Relaxed structures from a DFT study of interstitial H near the interface of HfO2/SiO2 on Si(110)

They can include metastable forms and reference structures, such as a clean host or a free molecule. Learned potentials proposed many of the starting structures, and made any amorphous part.

A periodic cell (H9Hf68O260Si244, net moment 1 μB), relaxed in HSE06:
581
Lattice="10.8885 11.549 0 -10.8885 11.549 0 -0.6497 0.8591 35.8661" pbc="T T T"
Si 2.399 5.864 0.189
Si 2.402 17.403 0.188
Si -2.868 6.003 0.297
Si 1.173 7.917 0.336
Si -4.177 7.977 0.275
Si 6.723 7.969 0.271
Si -8.341 9.858 0.255
Si 2.547 9.865 0.257
Si -2.988 10.041 0.344
Si 7.907 10.037 0.339
Si -2.865 17.537 0.323
Si 1.174 19.455 0.331
Si -4.128 15.509 0.38
Si 6.768 15.512 0.365
Si -4.391 11.933 0.53
Si 6.504 11.929 0.529
Si -2.781 13.598 0.534
Si 8.112 13.597 0.523
Si -8.299 13.689 0.478
Si 2.591 13.687 0.481
Si 1.113 3.947 0.55
Si -9.65 11.774 0.567
Si 1.236 11.776 0.572
Si 1.113 15.491 0.555
Si 3.927 5.966 2.093
Si 3.929 17.511 2.092
Si -5.583 7.908 2.194
Si 5.311 7.907 2.19
Si -7.002 9.798 2.232
Si 3.892 9.798 2.229
Si -1.549 5.981 2.286
Si -0.169 7.921 2.296
Si -1.561 9.857 2.274
Si -5.542 15.616 2.291
Si 5.355 15.617 2.283
Si -1.549 17.528 2.306
Si -0.166 19.466 2.295
Si -1.556 21.404 2.271
Si -1.445 2.098 2.425
Si -5.711 11.754 2.406
Si 5.184 11.754 2.406
Si -1.448 13.647 2.433
Si -6.96 13.726 2.389
Si 3.936 13.726 2.387
Si -0.117 0.17 2.457
Si -0.192 4.058 2.454
Si -0.121 11.72 2.461
Si -0.192 15.605 2.459
Si 2.59 5.989 4.12
Si 2.591 17.536 4.119
Si -2.881 5.997 4.216
Si -4.271 7.894 4.168
Si 1.189 7.894 4.216
Si 6.619 7.895 4.169
Si -8.321 9.794 4.205
Si -2.896 9.81 4.213
Si 2.57 9.794 4.202
Si 7.996 9.809 4.211
Si -4.25 11.735 4.245
Si 6.643 11.735 4.245
Si -4.23 15.621 4.237
Si 6.662 15.621 4.232
Si -2.883 17.545 4.229
Si 1.19 19.441 4.216
Si 1.208 4.091 4.312
Si -9.641 11.733 4.312
Si 1.249 11.733 4.311
Si -8.35 13.707 4.275
Si -2.906 13.669 4.266
Si 2.543 13.706 4.273
Si 7.986 13.669 4.26
Si 1.21 15.637 4.315
Si -1.529 5.988 6.142
Si 3.914 5.98 6.097
Si -5.609 7.891 6.101
Si 5.279 7.892 6.101
Si -6.953 9.813 6.13
Si -1.53 9.811 6.144
Si 3.936 9.814 6.129
Si -5.611 11.749 6.149
Si 5.28 11.748 6.148
Si -5.606 15.612 6.14
Si 5.285 15.611 6.136
Si 3.915 17.527 6.096
Si -1.53 21.359 6.144
Si -1.522 2.13 6.179
Si -0.167 4.068 6.222
Si -0.15 7.895 6.153
Si -0.168 11.742 6.162
Si 10.719 11.741 6.163
Si -6.956 13.685 6.16
Si -1.522 13.678 6.182
Si 3.935 13.685 6.159
Si -0.166 15.616 6.224
Si -1.528 17.536 6.15
Si -0.149 19.442 6.154
Si -2.902 5.984 8.043
Si -4.28 7.89 8.03
Si 6.608 7.89 8.031
Si -9.663 11.744 8.029
Si 1.226 11.745 8.029
Si -2.903 17.533 8.048
Si 1.208 4.052 8.14
Si 2.577 5.966 8.065
Si 1.229 7.905 8.061
Si -8.306 9.824 8.065
Si -2.916 9.809 8.061
Si 2.583 9.824 8.064
Si 7.973 9.809 8.06
Si -4.258 11.753 8.065
Si 6.632 11.753 8.064
Si -8.317 13.682 8.074
Si -2.89 13.68 8.107
Si 2.573 13.681 8.074
Si 7.999 13.68 8.105
Si -4.253 15.601 8.064
Si 1.209 15.6 8.141
Si 6.636 15.601 8.061
Si 2.578 17.514 8.065
Si 1.229 19.453 8.061
Si -1.475 5.999 9.902
Si -5.644 7.886 9.95
Si -0.193 11.729 9.864
Si -1.475 17.547 9.906
Si -0.193 23.278 9.864
Si -1.485 2.124 10.011
Si 3.912 5.933 10.029
Si -0.139 7.919 9.964
Si 5.244 7.887 9.95
Si -6.98 9.827 10.028
Si -1.538 9.817 9.969
Si 3.908 9.827 10.027
Si -5.624 11.754 9.975
Si 5.265 11.754 9.974
Si -6.998 13.687 10.021
Si -1.485 13.673 10.013
Si 3.891 13.686 10.021
Si -5.585 15.578 10.003
Si 5.304 15.578 10.001
Si 3.913 17.481 10.028
Si -0.139 19.467 9.964
Si -1.537 21.366 9.968
Si -0.163 4.073 10.068
Si -0.163 15.621 10.069
Si -9.769 11.732 11.748
Si 1.119 11.732 11.748
Si -2.804 6 11.789
Si -4.188 7.88 11.774
Si 6.7 7.88 11.775
Si -4.223 11.77 11.847
Si 6.667 11.77 11.845
Si -8.524 13.717 11.847
Si 2.365 13.717 11.847
Si -4.035 15.573 11.797
Si 6.854 15.573 11.795
Si -2.805 17.549 11.791
Si 1.24 7.866 11.872
Si -2.859 9.825 11.928
Si 8.03 9.825 11.927
Si 1.24 19.415 11.872
Si 2.541 5.939 11.982
Si -8.373 9.843 11.962
Si 2.515 9.843 11.961
Si -2.786 13.607 11.973
Si 8.103 13.608 11.972
Si 2.541 17.488 11.982
Si 1.026 4.069 12.122
Si 1.027 15.618 12.122
Si -5.518 15.652 13.52
Si 5.371 15.652 13.518
Si -5.74 11.983 13.597
Si 5.15 11.984 13.595
Si -7.053 13.894 13.589
Si 3.836 13.894 13.589
Si -5.51 8.007 13.67
Si 5.378 8.008 13.671
Si -6.796 9.922 13.732
Si 4.093 9.923 13.733
Si -0.14 11.709 13.692
Si -0.14 23.26 13.691
Si -1.613 5.992 13.792
Si 4.069 6.006 13.791
Si -0.085 7.78 13.775
Si -1.406 9.685 13.827
Si -1.614 17.54 13.793
Si 4.069 17.555 13.79
Si -0.085 19.328 13.775
Si -1.405 21.235 13.827
Si -1.674 1.897 14.101
Si -0.453 3.988 14.138
Si -1.674 13.445 14.101
Si -0.453 15.537 14.138
O -9.668 11.863 14.664
O 1.22 11.857 14.664
H -5.023 12.233 14.848
H 5.868 12.234 14.846
H -2.602 6.202 14.885
H -2.602 17.75 14.887
O -4.544 8.334 14.956
O 6.345 8.338 14.957
O -7.596 14.334 15.116
O 3.294 14.334 15.116
O 0.821 7.795 15.18
O -5.257 15.508 15.187
O 5.633 15.509 15.185
O 0.82 19.34 15.179
O 3.509 5.476 15.28
O -2.148 9.33 15.263
O 3.51 17.025 15.279
O -2.148 20.883 15.262
O -7.043 9.704 15.357
O 3.846 9.708 15.358
O -2.645 13.022 15.392
O 8.245 13.024 15.394
O 0.232 4.226 15.648
O 0.235 15.775 15.645
Si -6.78 15.583 15.833
Si 4.11 15.584 15.832
Si -3.621 9.229 15.925
Si 7.268 9.233 15.925
O -4.042 10.79 16.103
O 6.847 10.794 16.105
Si -9.645 11.527 16.23
Si 1.241 11.527 16.232
O 0.42 10.143 16.369
O 0.422 21.691 16.361
Si 0.912 8.615 16.558
Si -3.271 12.131 16.619
Si 7.619 12.134 16.622
Si 0.912 20.163 16.556
Si -7.457 9.9 16.883
Si 3.433 9.904 16.884
O -8.203 11.339 16.918
O 2.684 11.341 16.92
O -10.39 12.683 17.012
O 0.498 12.687 17.008
Si -0.147 4.492 17.184
O 2.408 8.672 17.172
Si -0.144 16.044 17.182
O 2.406 20.218 17.172
O -1.503 5.371 17.348
O -3.704 8.494 17.345
O 7.186 8.499 17.345
O -1.499 16.925 17.344
O -6.842 15.47 17.421
O 4.049 15.471 17.42
O -4.351 12.964 17.519
O 6.54 12.969 17.522
O -2.101 11.648 17.631
O 8.787 11.649 17.635
O -0.056 8.022 17.677
O -0.059 19.576 17.676
O -0.478 3.155 18.022
O 1.038 5.248 17.988
O -0.475 14.709 18.02
O 1.042 16.801 17.984
O -6.378 9.911 18.088
O 4.512 9.916 18.088
Si 0.473 1.922 18.394
Si 0.474 13.474 18.391
O -3.842 5.887 18.641
O -3.841 17.438 18.634
Si -2.254 5.751 18.704
Si -2.253 17.303 18.698
O -8.96 13.859 19
O 1.93 13.86 18.998
Si -4.371 13.352 19.1
Si 6.519 13.355 19.104
O -1.909 7.326 19.153
Hf -4.035 7.938 19.174
Si -0.411 7.999 19.229
O -1.91 18.877 19.151
Hf -4.035 19.489 19.173
Si -0.412 19.551 19.229
O -3.585 14.718 19.333
O 7.307 14.719 19.342
Hf -7.239 15.264 19.335
Hf 3.65 15.266 19.334
Hf -1.767 11.133 19.486
Hf 9.119 11.133 19.49
O -0.11 1.013 19.636
Si 1.235 5.535 19.591
Si -6.664 9.484 19.647
Si 4.225 9.49 19.647
O -0.109 12.563 19.633
Si 1.238 17.089 19.587
O -6.114 7.91 19.663
O 4.774 7.915 19.662
O -5.878 13.606 19.741
O 5.011 13.61 19.742
O 2.821 5.564 19.817
O 2.823 17.115 19.816
O -3.169 9.624 19.876
O 7.717 9.624 19.882
O 0.579 6.978 19.981
O -0.513 9.438 19.962
O -3.621 12.165 19.962
O 7.266 12.166 19.965
O 0.582 18.531 19.977
O -0.514 20.989 19.962
O -1.899 4.987 20.086
O -8.152 9.801 20.13
O 2.736 9.807 20.127
O -1.9 16.536 20.079
O 0.564 4.366 20.472
O 0.565 15.919 20.467
O -5.877 16.337 20.493
O 5.013 16.333 20.499
Hf -3.899 4.555 20.723
O -5.648 10.132 20.718
O 5.238 10.136 20.723
Hf -3.901 16.105 20.714
O -4.192 6.725 21.01
O -4.193 18.275 21.003
Hf -9.279 13.009 21.063
Hf 1.609 13.012 21.061
O -7.889 14.494 21.119
O 2.996 14.499 21.118
Hf 4.485 6.647 21.411
Hf 4.489 18.195 21.416
O -1.854 11.288 21.524
O 9.034 11.29 21.528
Hf -3.973 10.766 21.594
Hf 6.913 10.769 21.599
O -7.718 12.029 21.791
O 3.17 12.035 21.792
Hf -0.799 4.656 21.924
Hf -0.801 16.207 21.916
O 3.087 7.971 22.02
O -10.168 11.2 21.983
O 0.719 11.204 21.981
Hf -6.301 13.648 21.97
Hf 4.587 13.658 21.97
O 3.092 19.518 22.023
O -1.349 7.457 22.101
Hf -8.404 9.996 22.139
Hf 2.48 10 22.135
O -4.505 14.611 22.051
O 6.387 14.615 22.064
O -1.35 19.009 22.092
Hf -0.901 9.438 22.23
Hf -0.898 20.988 22.231
O -2.816 5.033 22.515
O -2.818 16.581 22.506
O -3.101 9.215 22.595
O -5.236 12.003 22.623
O 5.652 12.014 22.623
O -3.1 20.769 22.602
O -1.449 2.881 22.709
O -1.452 14.429 22.694
O 1.009 2.159 22.813
O 3.392 5.581 22.782
Hf -3.157 7.124 22.811
O 1.005 13.713 22.81
O 3.396 17.128 22.787
Hf -3.158 18.676 22.801
O 0.945 8.785 22.936
O 0.947 20.33 22.936
O 0.511 5.554 22.982
O 0.508 17.103 22.979
O -5.285 7.392 23.103
O 5.601 7.397 23.093
Hf -0.755 12.431 23.23
Hf 10.14 12.429 23.236
Hf 1.776 6.98 23.444
Hf 1.778 18.524 23.445
O -7.137 14.441 23.709
Hf -3.323 14.444 23.742
O 3.755 14.445 23.712
O -7.109 10.014 23.76
O 3.771 10.02 23.755
Hf 7.568 14.445 23.757
O -1.094 10.499 23.89
O -2.666 12.519 23.87
O 8.227 12.516 23.879
O -1.085 22.047 23.894
O -4.92 16.226 24.438
O 5.974 16.223 24.46
Hf -6.883 16.388 24.518
Hf 4.01 16.393 24.528
Hf -6.014 8.485 24.621
Hf 4.872 8.491 24.611
O -4.614 10.118 24.631
O 6.262 10.129 24.625
Hf -5.929 11.671 24.573
Hf 4.941 11.679 24.566
Hf -8.98 13.845 24.73
Hf 1.896 13.858 24.725
O -2.563 18.25 24.736
O -2.562 6.705 24.752
O 3.328 7.107 24.826
O -4.845 13.411 24.799
O 6.052 13.406 24.815
O 3.331 18.653 24.829
O -10.688 12.704 25.005
O 0.183 12.718 25.003
O 3.105 12.337 25.243
O 2.086 4.277 25.259
O -7.762 12.326 25.254
O 2.088 15.836 25.262
O 0.685 6.801 25.357
Hf -2.621 10.533 25.402
Hf 8.262 10.546 25.393
O 0.692 18.355 25.352
O -2.95 15.055 25.637
O -2.946 3.51 25.653
Hf -3.746 5.436 26.02
O -5.028 7.08 26.001
O -1.221 9.187 25.979
Hf -3.751 16.982 25.996
O -5.026 18.636 25.992
O -1.265 20.719 25.975
Hf -1.097 7.317 26.114
Hf -1.097 18.852 26.103
O -1.999 12.02 26.463
O 8.915 12.015 26.458
O 3.894 5.409 26.645
O -6.386 9.224 26.594
O 4.484 9.223 26.577
O -5.648 11.802 26.634
O 5.195 11.803 26.625
Hf -4.45 13.886 26.742
O 3.896 16.96 26.656
Hf 1.755 5.674 26.795
Hf 6.434 13.887 26.754
Hf 1.755 17.231 26.804
O -9.285 13.604 26.883
O 1.589 13.616 26.879
Hf -10.982 12.075 27.05
Hf -0.108 12.084 27.045
O -3.533 9.867 27.081
O 7.329 9.927 27.081
O -6.481 14.11 27.213
O 4.407 14.115 27.217
O -2.307 6.129 27.328
O -2.284 17.621 27.289
Hf 4.447 7.336 27.447
O -9.155 10.832 27.375
O 1.721 10.844 27.366
Hf -7.641 12.353 27.411
Hf 3.227 12.364 27.405
O -4.659 15.817 27.401
O 6.236 15.812 27.425
Hf -6.43 7.337 27.464
O 0.146 4.687 27.575
O 2.433 7.539 27.6
O 0.149 16.233 27.573
O 2.445 19.092 27.606
Hf -5.182 10.21 27.915
Hf 5.665 10.224 27.905
O -0.142 7.433 27.983
O -0.127 18.968 27.97
Hf 1.112 9.046 28.266
Hf 1.121 20.588 28.277
Hf -6.484 15.741 28.425
Hf 4.395 15.742 28.432
H -2.808 19.782 28.432
O -0.424 1.771 28.473
O 2.463 4.557 28.466
O -0.498 10.467 28.483
O 6.843 13.097 28.489
O -4.053 13.169 28.508
O -0.431 13.321 28.476
O 2.457 16.115 28.477
O -0.491 22.001 28.498
Hf 1.039 3.056 28.7
Hf 1.029 14.611 28.699
O -5.552 8.507 28.939
O 5.301 8.518 28.924
Hf -1.117 5.687 28.985
O -6.603 11.442 29.015
O 4.258 11.443 29.01
Hf -1.128 17.236 28.982
O -5.978 17.621 29.02
O 4.906 17.616 29.034
O -8.26 13.386 29.267
O 2.624 13.399 29.264
O -2.633 4.639 29.734
O -2.834 11.299 29.689
O 8.094 11.283 29.742
O -2.641 16.185 29.737
Si -1.365 10.657 29.85
Si -1.312 22.223 29.889
Si -3.572 12.711 29.967
Si 7.323 12.685 29.966
O 0.194 4.349 30.137
O 1.746 8.969 30.067
O 0.184 15.907 30.134
O 1.763 20.507 30.074
O 4.683 14.848 30.328
O -6.21 14.856 30.327
O -1.641 9.19 30.365
O -1.518 20.786 30.509
Hf -5.525 7.232 30.64
Hf 5.363 7.25 30.622
Hf -6.785 12.696 30.589
Hf 4.098 12.698 30.585
O -2.553 13.754 30.631
O 8.32 13.757 30.619
O -1.183 18.313 30.64
O -1.157 6.755 30.653
O -0.456 11.503 30.876
O 6.023 12.449 30.886
O -4.861 12.469 30.901
O -0.382 23.116 30.853
O -3.663 7.581 31.032
O -3.669 19.214 30.983
Si -2.719 3.753 31.071
Si -2.718 15.302 31.076
Si -2.101 7.919 31.218
Si -2.102 19.485 31.233
O -6.889 8.401 31.396
O 3.991 8.407 31.379
Si 2.399 8.506 31.49
Si 2.406 20.044 31.501
O 0.424 13.88 31.64
O 0.459 2.353 31.686
Si 0.056 3.925 31.713
Si 0.05 15.461 31.704
Si -5.692 15.612 31.72
Si 5.195 15.604 31.724
O -6.026 17.164 31.697
O 4.839 17.15 31.707
O 1.793 7.068 31.918
O -4.098 15.453 31.889
O 6.79 15.46 31.886
O 1.801 18.603 31.922
O -1.499 4.09 32.108
O -7.58 11.788 32.135
O 3.298 11.799 32.132
Si -0.218 12.463 32.134
O -1.499 15.644 32.112
Si -11.072 12.48 32.15
O 1.101 4.695 32.668
O 1.996 9.538 32.651
O 1.109 16.218 32.658
O 1.998 21.079 32.657
O -1.905 8.335 32.769
O -6.461 14.688 32.831
O 4.431 14.67 32.831
O -1.974 19.808 32.812
O -1.599 12.671 32.941
O 9.305 12.662 32.935
Si -8.59 11.035 33.148
Si 2.285 11.046 33.14
O -10.003 11.808 33.138
O 0.869 11.81 33.115
Si 1.29 6.226 33.189
Si 1.297 17.75 33.185
O -0.176 6.646 33.688
O -0.17 18.169 33.677
Si -1.312 7.692 34.101
Si -1.314 19.194 34.121
O 2.275 6.435 34.48
Si -1.923 12.706 34.515
Si 8.969 12.701 34.507
Si -6.527 14.629 34.459
Si 4.362 14.62 34.459
O 2.278 17.961 34.48
O -8.128 10.926 34.71
O 2.744 10.941 34.703
O -2.467 6.896 34.9
H -5.727 8.801 34.949
H 5.174 8.789 34.946
O -2.714 11.34 34.905
O 8.178 11.336 34.898
O -2.736 14.046 34.941
O 8.151 14.041 34.928
O -8.067 14.632 34.944
O 2.821 14.626 34.944
O -0.637 8.844 35.017
O -5.845 13.259 35.009
O 5.042 13.251 35.011
O -5.766 15.973 34.972
O 5.123 15.966 34.966
O -2.432 18.383 34.955
O -0.635 20.365 35.011
O -0.511 1.252 35.249
O -0.508 12.797 35.247
H -0.482 4.633 35.281
H -0.478 16.171 35.283
